Relaxed structures: amorphous Ti42Ta28Hf20Si10 oxide

A learned potential made each cell by melting and quenching, and DFT then relaxed it at 0 K.

A cell of the glass, with its volume free (Hf7O66Si3Ta8Ti13), relaxed in r2SCAN+rVV10:
97
Lattice="10.6561 0 0 0 10.6561 0 0 0 10.6561" pbc="T T T"
O 2.321 9.765 0.041
O 2.261 6.11 0.108
O 5.147 9.602 0.06
O 4.111 1.545 0.415
Hf 5.558 2.92 0.404
O 10.547 3.996 0.391
O 7.529 6.307 0.512
O 8.359 10.334 0.504
O 4.825 6.371 0.646
O 10.036 1.647 0.762
Ti 0.578 5.653 0.951
O 6.903 1.895 1.343
Ta 3.745 10.324 1.324
Si 6.235 6.165 1.444
Ti 3.233 6.934 1.732
Ti 9.63 0.139 1.85
O 6.165 4.525 1.914
O 10.302 9.156 1.94
Ti 0.188 2.835 2.05
O 1.654 4.178 2.016
O 1.427 7.188 2.034
O 3.754 8.567 2.165
O 5.219 0.19 2.433
O 2.587 0.478 2.583
O 10.086 6.012 2.573
O 6.531 7.028 2.738
O 0.283 1.117 2.998
Ti 6.699 1.053 2.955
O 4.257 3.296 3.023
O 9.554 3.522 2.969
O 8.436 0.282 3.247
O 3.417 5.915 3.273
Ta 0.078 7.846 3.315
Si 5.733 3.901 3.457
Ti 2.744 4.224 3.501
O 6.597 2.633 3.9
Ti 1.59 0.231 4.079
O 1.294 9.081 4.104
Ti 10.166 4.894 4.169
O 8.967 8.154 4.169
O 1.088 3.591 4.336
O 5.729 5.084 4.552
Hf 7.286 6.861 4.584
O 6.437 10.46 4.565
O 0.561 6.535 4.742
O 8.547 5.271 4.786
O 5.183 7.525 4.949
O 3.59 10.373 4.913
Ti 5.112 9.372 5.123
Hf 8.422 10.13 5.222
O 10.444 0.021 5.391
O 3.164 4.394 5.439
O 2.132 1.514 5.478
Ta 4.235 5.997 5.774
O 7.199 8.597 5.901
O 2.774 7.091 6.106
O 10.574 4.645 6.247
O 8.037 1.07 6.318
Hf 1.532 3.33 6.38
O 5.276 1.578 6.628
O 7.183 6.259 6.554
Ta 3.572 0.713 6.684
Hf 0.938 6.538 6.819
O 4.743 9.651 6.897
O 7.482 3.624 7.015
O 9.603 6.899 6.995
Ti 0.103 0.215 7.171
Ti 8.777 4.945 7.193
O 9.065 9.562 7.319
O 1.847 10.253 7.324
O 0.272 2.035 7.454
O 4.675 5.688 7.528
Ta 7.927 7.757 7.527
Ta 6.934 1.955 7.574
O 3.026 2.45 7.569
O 1.948 5.079 7.905
O 1.043 7.858 8.39
O 9.642 4.137 8.531
O 6.233 7.898 8.505
O 6.774 10.537 8.564
O 3.784 0.309 8.703
O 8.085 6.029 8.734
O 3.597 8.065 8.945
Ta 5.174 9.366 8.895
O 8.505 1.632 8.955
Ti 2.076 9.176 8.979
O 10.495 0.014 9.136
Hf 3.421 5.738 9.15
O 6.021 2.535 9.234
Ti 3.26 2.178 9.43
Ta 8.603 10.343 9.351
Hf 10.291 2.549 9.527
O 8.545 8.303 9.485
O 1.615 2.203 9.876
O 3.923 3.944 9.922
Si 8.604 6.753 10.084
O 10.119 6.577 10.537

A cell of the glass, with its volume free (Hf6O69Si3Ta10Ti13), relaxed in r2SCAN+rVV10:
101
Lattice="10.8576 0 0 0 10.8576 0 0 0 10.8576" pbc="T T T"
O 0.598 3.649 0.112
O 1.894 1.68 0.198
Hf 3.429 0.321 0.31
O 10.589 0.405 0.422
Ta 6.561 1.861 0.714
O 4.595 1.989 0.721
Ta 9.029 7.413 0.75
O 7.48 8.457 0.831
Hf 5.561 8.838 0.773
O 8.051 5.615 0.915
O 10.426 8.718 0.876
Hf 1.521 5.482 1.039
O 8.207 3.204 1.08
O 3.454 4.56 1.11
O 2.536 7.332 1.053
O 1.932 10.099 1.164
O 10.549 6.215 1.416
Si 0.341 10.042 1.362
Ta 0.838 2.461 1.652
O 4.831 10.39 1.972
O 7.262 0.941 2.207
Ti 4.078 3.303 2.157
O 5.946 3.338 2.25
O 2.537 1.914 2.544
O 1.114 4.066 2.538
O 4.924 7.819 2.477
O 10.203 2.127 2.741
Ta 7.603 4.333 2.779
O 8.878 7.364 2.869
Ti 3.038 7.68 2.869
O 10.673 10.381 2.863
O 1.622 6.334 3.072
O 9.416 4.834 3.345
O 7.686 9.69 3.339
Ti 10.563 6.355 3.378
O 6.625 5.707 3.529
Hf 8.945 0.69 3.578
O 2.114 8.95 3.684
Ta 5.832 10.76 3.676
O 3.545 3.811 3.907
O 8.056 2.995 3.993
O 4.561 1.235 4.07
O 3.616 6.575 4.295
Ta 8.713 8.522 4.443
Hf 5.58 7.171 4.473
O 10.613 7.863 4.501
Ta 2.787 1.913 4.629
Ti 10.244 3.493 4.57
Ti 2.2 5.071 4.558
O 5.284 9.291 4.619
Ti 0.739 9.707 4.666
O 1.702 0.449 4.799
O 7.196 0.796 4.861
O 1.289 3.117 4.89
O 0.307 5.292 4.857
O 9.612 10.115 5.023
O 9.745 1.711 5.165
O 7.355 7.789 5.432
Ti 8.025 2.111 6.008
O 5.459 6.01 6.112
O 6.826 3.445 6.332
O 9.468 3.772 6.291
O 2.497 5.229 6.336
O 3.508 2.185 6.388
O 1.014 9.309 6.4
Ti 6.474 5.03 7.123
O 8.231 5.92 7.181
O 9.398 8.408 7.281
O 8.067 1.042 7.425
O 0.08 6.295 7.608
Ti 9.712 4.862 7.766
Ti 0.38 8.378 7.76
O 5.579 1.048 8.098
Ta 4.249 2.349 8.074
Ta 1.876 5.456 8.114
O 2.084 7.592 8.135
Ti 8.024 7.676 8.162
O 0.493 4.006 8.326
O 5.268 3.993 8.313
O 6.899 9.135 8.476
O 2.771 3.653 8.75
O 6.506 6.26 8.768
Ta 7.169 0.166 8.9
O 0.181 1.347 8.869
O 3.72 5.972 8.865
O 3.185 1.225 9.196
O 0.473 9.575 9.197
O 8.81 4.393 9.382
Ti 1.376 2.595 9.46
O 8.926 10.523 9.49
Si 10.469 0.037 9.638
Ti 5.288 5.48 9.747
O 8.976 7.297 9.711
O 7.478 1.879 9.943
O 1.502 6.056 10.004
Hf 3.057 7.592 9.957
O 3.933 9.395 10.34
O 6.318 4.123 10.625
Si 7.955 4.322 10.724
O 4.954 7.067 10.731
O 6.13 10.846 10.695

A cell of the glass, with its volume free (Hf6O68Si4Ta8Ti14), relaxed in r2SCAN+rVV10:
100
Lattice="10.879 0 0 0 10.879 0 0 0 10.879" pbc="T T T"
O 10.432 1.243 0.17
Hf 5.854 9.153 0.25
O 4.016 10.013 0.179
O 6.972 10.832 0.28
Ti 9.566 2.935 0.594
O 9.179 4.904 0.561
Ti 7.544 5.894 0.623
O 5.191 2.353 0.814
O 10.714 7.13 0.771
O 7.574 7.824 0.825
O 2.321 8.342 0.963
O 2.414 2.176 1.093
Ti 2.392 6.093 1.207
O 3.823 4.948 1.436
O 1.139 5.011 1.519
Ta 9.429 8.339 1.477
O 8.027 2.063 1.672
Ta 3.852 3.166 1.919
O 10.476 3.094 2.163
O 6.876 5.31 2.306
O 0.327 9.194 2.282
O 5.869 9.194 2.319
Si 1.805 8.548 2.541
O 8.994 6.889 2.699
O 8.831 9.743 2.734
O 2.126 6.971 2.956
Si 8.081 1.818 3.318
O 5.139 3.213 3.353
O 2.695 2.883 3.523
Hf 0.637 2.389 3.626
O 2.842 9.167 3.624
Ti 6.959 9.691 3.593
O 7.017 0.645 3.695
O 1.004 0.445 3.776
O 9.561 1.358 3.832
Ti 10.387 10.326 3.92
O 7.687 3.226 4.008
Ta 6.455 4.72 3.991
O 4.86 5.968 4.102
Si 8.833 6.842 4.29
O 4.061 0.554 4.55
Ti 3.357 6.782 4.554
O 8.203 8.303 4.713
O 0.16 8.783 4.659
O 10.293 6.367 4.807
O 7.713 5.837 4.897
Hf 4.207 2.424 5.08
O 0.397 3.588 5.186
O 6.023 9.265 5.153
O 2.339 5.564 5.277
Ta 3.366 9.899 5.381
O 5.61 3.939 5.759
O 9.728 10.502 5.811
O 3.7 8.011 5.944
Ta 0.445 5.29 5.953
O 2.637 2.367 6.273
O 1.785 10.046 6.267
Ti 7.277 8.6 6.389
O 5.388 1.653 6.614
Hf 0.072 8.886 6.616
O 8.023 2.187 6.982
O 9.845 4.972 7.042
O 1.019 7.112 7.063
O 9.037 7.808 7.13
O 4.35 10.205 7.099
O 7.473 10.335 7.121
Ta 9.243 0.816 7.298
O 10.786 1.899 7.383
Ta 6.369 3.256 7.414
O 6.187 7.553 7.408
Ti 1.519 2.73 7.562
O 1.543 4.624 7.682
O 7.338 4.913 7.71
Ti 5.896 0.22 7.789
Ti 8.94 6.194 8.117
O 3.796 6.382 8.149
Hf 4.403 8.421 8.17
O 10.684 10.126 8.18
Ti 2.028 6.277 8.444
O 5.084 4.009 8.528
O 6.188 1.653 8.988
Hf 5.868 5.844 8.965
O 8.845 0.606 9.128
O 2.213 2.027 9.065
O 5.708 9.805 9.075
O 10.482 6.18 9.163
O 2.615 8.61 9.184
O 7.822 6.488 9.555
Ti 10.283 10.577 9.899
O 5.18 7.562 9.988
O 8.142 2.897 10.228
O 1.958 6.011 10.252
O 0.282 3.51 10.422
O 1.41 10.604 10.505
Ti 1.309 1.887 10.618
Si 2.581 9.46 10.596
O 9.462 9.26 10.678
O 6.169 5.067 10.773
Ti 10.853 5.489 10.812
Ta 6.79 1.754 10.863

A cell of the glass, with its volume free (Hf6O69Si3Ta10Ti13), relaxed in r2SCAN+rVV10:
101
Lattice="10.7294 0 0 0 10.7294 0 0 0 10.7294" pbc="T T T"
Ta 3.88 10.505 0.004
O 5.819 10.611 0.147
O 10.035 4.857 0.286
Ta 2.865 7.35 0.394
O 4.266 3.083 0.46
Ta 7.984 3.741 0.499
O 3.694 5.58 0.477
Hf 0.502 3.173 0.689
Si 10.287 6.416 0.724
O 2.202 9.259 0.71
O 1.139 6.717 0.882
O 2.778 0.929 1.185
Ta 0.888 10.663 1.178
O 8.231 9.1 1.516
O 7.431 2.302 1.69
O 2.071 3.647 1.83
Hf 6.007 8.727 1.76
O 4.228 7.433 1.887
O 7.839 4.805 2.019
O 4.383 9.861 1.961
O 0.358 1.576 2.131
Ti 3.569 2.754 2.133
O 9.618 6.685 2.156
O 10.509 9.778 2.421
O 5.109 1.423 2.501
O 10.217 3.77 2.743
O 6.899 10.208 3.038
Ti 6.803 1.342 3.053
O 4.587 4.046 3.111
O 6.263 7.242 3.248
Ti 9.198 5.321 3.289
Ti 8.874 9.753 3.309
Hf 4.377 6.091 3.371
Ti 3.88 0.131 3.454
O 2.139 10.155 3.548
O 8.824 0.988 3.646
Ta 10.232 2.193 3.93
O 3.308 1.958 3.969
O 2.478 5.699 3.979
O 8.452 8.227 4.111
O 10.542 6 4.506
Si 7.311 7.174 4.54
O 7.923 5.682 4.577
O 4.071 7.539 4.8
O 4.776 10.268 4.826
O 0.784 1.331 4.934
O 6.332 1.938 4.875
Hf 4.658 3.094 4.981
O 10.185 9.821 5.036
Ti 1.253 10.182 5.102
O 9.389 3.297 5.253
O 5.154 5.192 5.27
Ta 1.382 6.246 5.369
O 1.491 8.141 5.726
O 6.52 7.552 5.898
O 7.753 10.231 5.907
Hf 6.006 0.312 6.3
Ta 4.769 6.784 6.313
O 3.436 3.749 6.369
O 4.253 1.405 6.636
O 0.923 4.743 6.628
O 9.192 7.673 6.571
Ti 9.204 9.497 6.582
O 2.145 10.339 6.722
O 2.891 6.228 6.94
Ti 8.943 3.759 7.023
O 7.13 4.104 7.331
O 4.322 8.322 7.51
O 6.706 1.579 7.717
Ta 2.333 4.177 7.728
Hf 2.258 8.423 7.755
Ti 3.034 0.899 7.858
O 1.915 2.313 7.897
O 9.48 5.235 7.92
O 10.021 10.482 7.931
O 9.535 2.418 8.052
O 5.796 6.443 8.243
Ti 9.525 7.01 8.214
O 0.447 7.628 8.188
O 5.933 10.012 8.177
O 7.974 8.42 8.615
Ti 6.252 4.547 8.811
O 4.202 4.343 8.874
Ta 5.893 8.265 8.908
O 2.74 10.074 9.074
Ti 9.862 1.05 9.257
O 2.636 7.174 9.331
Ti 6.337 1.11 9.375
O 4.33 1.174 9.359
O 8.133 0.248 9.778
O 6.621 2.921 9.936
O 1.928 4.037 9.868
O 7.382 5.211 10.023
O 0.744 1.353 10.332
O 9.576 7.366 10.31
O 4.476 8.563 10.321
Si 3.499 4.226 10.375
Ta 8.584 9.128 10.41
O 10.306 9.982 10.604
O 9.357 2.521 10.683
O 6.795 8.07 10.669

A cell of the glass, with its volume free (Hf7O68Si3Ta8Ti14), relaxed in r2SCAN+rVV10:
100
Lattice="10.7392 0 0 0 10.7392 0 0 0 10.7392" pbc="T T T"
Si 2.127 1.992 0.101
Ti 5.858 4.436 0.204
Ti 9.401 7.862 0.565
O 0.279 4.748 0.747
Ti 2.155 8.026 0.688
O 7.944 8.963 0.722
O 0.415 8.347 0.821
O 5.488 9.969 1.034
O 3.871 4.69 1.228
O 6.034 3.237 1.524
O 1.707 2.508 1.638
Ti 1.835 4.852 1.825
O 9.123 6.634 1.823
O 3.26 8.672 2.05
O 1.996 6.578 2.221
O 8.109 1.15 2.261
Hf 7.369 10.016 2.339
O 6.14 5.7 2.53
O 3.018 0.675 2.702
Ti 4.341 10.211 2.674
Ti 4.609 4.643 2.885
O 0.332 0.5 2.983
Si 1.613 1.472 2.963
Ta 6.92 2.335 3.047
O 8.189 3.739 3.064
O 6.179 8.542 3.136
O 5.828 0.521 3.15
O 0.463 4.606 3.258
Hf 9.292 5.287 3.296
O 2.796 4.315 3.378
O 8.873 9.483 3.492
O 0.8 8.481 3.733
O 5.137 3.127 3.815
Ti 6.282 6.973 3.867
Hf 2.642 7.707 3.871
O 4.314 6.307 4.117
O 3.862 9.376 4.303
Ta 10.504 9.875 4.325
O 1.515 2.323 4.364
O 8.055 6.472 4.549
O 7.095 2.097 5.017
Ta 1.546 4.281 4.965
O 1.563 6.203 5.171
O 9.798 4.818 5.317
O 1.459 10.654 5.323
O 4.072 1.022 5.466
O 9.643 1.116 5.696
O 3.434 4.322 5.746
O 5.719 7.476 5.655
Hf 4.996 2.76 5.858
O 2.516 8.271 5.949
O 6.977 10.177 5.94
O 5.9 4.705 5.953
O 10.035 9.212 6.04
Ti 4.601 5.828 6.125
Ta 3.288 10.197 6.069
Ti 8.8 5.937 6.27
Hf 0.768 1.478 6.447
Ta 7.837 1.064 6.507
O 1.009 3.437 6.569
Ti 1.444 7.148 6.907
Ti 6.27 8.768 6.867
O 10.282 6.748 7.008
O 7.871 7.593 7.189
O 4.604 9.388 7.16
O 6.203 1.874 7.32
O 3.84 2.589 7.597
O 2.388 0.179 7.683
O 7.849 5.074 7.746
O 2.795 6.14 7.658
O 5.267 6.415 7.896
Hf 9.596 8.645 7.909
O 8.47 10.468 7.923
O 8.582 2.202 8.063
O 0.935 8.519 8.113
O 0.14 0.965 8.244
O 6.47 8.627 8.932
Ta 4.904 2.12 9.006
Ti 8.307 3.833 9.031
O 10.019 4.547 9.027
Hf 7.098 6.67 9.023
Ti 1.451 10.153 9.14
O 5.227 0.267 9.176
Ta 3.892 5.954 9.289
Ta 9.321 0.823 9.437
O 4.385 4.195 9.532
O 8.985 7.336 9.559
O 6.499 3.054 9.678
O 10.14 9.808 9.671
O 1.501 3.164 9.88
O 2.656 9.144 10.041
Si 0.037 3.782 10.229
Ti 6.317 10.008 10.178
O 7.685 0.511 10.338
O 9.648 2.552 10.414
O 7.558 5.088 10.357
O 5.437 6.411 10.381
O 2.485 6.476 10.404
O 3.698 1.891 10.53
O 1.335 0.624 10.585

A cell of the glass, with its volume free (Hf6O69Si3Ta10Ti13), relaxed in r2SCAN+rVV10:
101
Lattice="10.8142 0 0 0 10.8142 0 0 0 10.8142" pbc="T T T"
Ti 7.784 1.278 0.2
O 5.271 1.444 0.226
O 9.507 0.936 0.325
O 4.051 6.381 0.431
O 8.806 7.872 0.57
Ta 3.952 4.561 0.717
O 2.801 0.604 0.802
Hf 0.667 0.701 0.847
O 7.348 4.897 0.817
O 2.664 8.541 0.897
Ta 4.711 8.093 1.129
Ta 4.322 0.775 1.726
O 6.327 7.249 1.872
O 0.45 9.851 1.872
O 5.099 9.845 2.041
O 7.424 1.086 2.069
O 5.287 4.152 2.131
Ti 8.058 7.948 2.116
O 1.156 2.139 2.17
O 2.915 4.727 2.413
Ti 6.953 5.149 2.508
O 3.996 2.189 2.936
Hf 1.738 8.854 2.905
O 8.481 6.408 3.02
O 1.52 6.871 3.095
O 3.967 7.837 3.134
O 8.313 9.606 3.1
Si 8.382 0.476 3.227
O 0.117 4.403 3.214
O 9.799 1.258 3.325
O 7.962 3.96 3.368
O 3.028 10.385 3.369
Ta 4.065 3.913 3.773
Ta 0.476 2.4 3.861
Ti 9.309 5.049 4.183
O 5.735 5.393 4.166
O 5.512 0.496 4.291
Ta 1.404 5.476 4.282
Ti 4.445 9.849 4.326
O 2.204 3.497 4.494
O 6.073 8.474 4.471
O 0.56 8.976 4.497
Ti 4.652 7.024 4.636
O 7.888 0.469 4.81
O 3.361 5.685 4.762
O 10.502 6.37 4.847
O 1.313 1.15 5.041
Ti 7.489 9.381 5.146
O 5.139 3.122 5.313
O 10.257 3.486 5.284
O 3.798 8.466 5.539
O 8.17 5.284 5.644
O 8.665 8.183 5.596
Ti 6.288 1.205 5.844
Ta 6.538 4.471 5.949
O 7.497 2.646 6
Ta 10.595 8.263 6.022
O 3.799 0.147 6.065
O 1.281 5.379 6.359
Ti 2.358 1.28 6.519
O 5.473 6.085 6.509
O 6.622 10.202 6.651
O 1.645 8.039 6.791
O 10.322 9.88 6.835
Ti 0.077 4.025 6.982
O 1.077 2.533 7.284
Hf 3.248 9.307 7.352
O 1.777 10.784 7.603
O 6.084 1.639 7.781
O 9.319 3.832 7.824
O 6.704 4.206 7.821
O 10.304 7.09 7.756
O 4.941 8.188 7.835
Ti 8.065 2.546 7.917
O 9.064 1.13 8.046
Si 4.928 6.559 7.996
O 3.466 5.931 8.188
Hf 1.556 6.542 8.225
O 3.351 2.225 8.316
O 7.72 8.074 8.529
Hf 10.664 0.057 8.564
Hf 6.372 9.482 8.701
O 4.467 10.591 8.717
O 0.929 4.628 8.751
Ti 4.841 1.486 9.118
O 2.653 8.289 9.071
Ti 1.783 3.027 9.164
O 5.94 6.235 9.2
Ta 9.316 7.581 9.399
O 9.677 9.432 9.392
O 8.619 5.764 9.588
O 0.717 1.719 9.75
O 7.66 2.818 9.831
Ta 7.02 4.767 9.756
O 7.173 0.008 9.933
O 0.632 7.375 10.098
O 1.128 10.088 10.147
O 5.203 3.955 10.234
Si 1.715 8.604 10.36
O 5.471 8.728 10.435
O 2.575 3.583 10.706
